Relaxed point defects in In5As3Se3 (Cm)

Each is one defect in a periodic cell, named by the atoms that it adds and removes. Nearby atoms may have rearranged, and its site needn't be the most stable one. Unless it was free, the lattice is the bulk crystal's, which may come from another functional.

One Se vacancy (As18In30Se17), relaxed in r2SCAN:
65
Lattice="8.4935 -6.3626 6.9091 8.4935 6.3626 6.9091 12.0817 0 27.7007" pbc="T T T"
In 2.377 0.031 3.572
Se 5.941 2.042 6.044
Se 6.063 -2.006 6.142
As 2.731 0.003 6.169
Se 4.84 -0.012 9.391
As 8.404 2.105 9.445
As 8.668 -2.105 9.655
In 10.876 2.102 10.353
In 7.255 -0.036 10.531
In 11.098 -2.108 11.001
As 14.819 -0.085 13.044
Se 10.848 2.004 12.997
As 7.627 0 13.106
In 13.036 -1.997 13.363
In 13.441 2.015 13.702
In 9.711 4.305 13.697
As 13.181 -2.092 16.139
Se 9.636 0.013 16.326
Se 16.936 0.018 16.294
As 13.284 2.115 16.359
In 12.124 -4.217 17.236
In 15.639 -2.114 17.159
In 15.752 2.176 17.255
In 12.075 4.247 17.275
In 12.079 -0.029 17.402
Se 15.646 -2.017 19.831
Se 15.526 2.025 19.906
As 12.47 -0.008 19.972
In 14.599 -4.344 20.639
In 10.955 2.006 20.635
In 10.955 -2.01 20.656
In 14.539 4.417 20.682
In 17.925 1.65 20.804
As 14.448 -4.246 23.302
As 18.096 -2.095 23.279
Se 14.488 0.009 23.274
As 14.434 4.261 23.332
As 18.09 2.124 23.365
In 16.903 -4.228 24.227
In 13.245 -2.118 24.244
In 16.883 4.286 24.249
In 13.253 2.121 24.275
In 16.884 -0.016 24.424
Se 20.486 -1.992 26.819
Se 20.537 2.021 26.78
Se 16.869 -4.346 26.858
Se 16.868 4.352 26.872
As 17.306 0.011 26.979
In 15.786 -2.007 27.612
In 15.771 2.018 27.644
As 19.315 -4.241 30.207
Se 19.354 -0.021 30.152
As 19.291 4.244 30.216
As 15.676 -2.11 30.275
As 15.612 2.193 30.291
In 18.089 2.081 31.121
In 18.143 -2.117 31.202
In 21.737 0.014 31.32
Se 21.701 -4.343 33.815
Se 21.711 4.367 33.785
As 22.159 0.058 33.877
In 20.575 2.033 34.489
In 20.737 -1.983 34.653
Se 24.128 -0.079 37.17
In 26.585 0.027 38.168
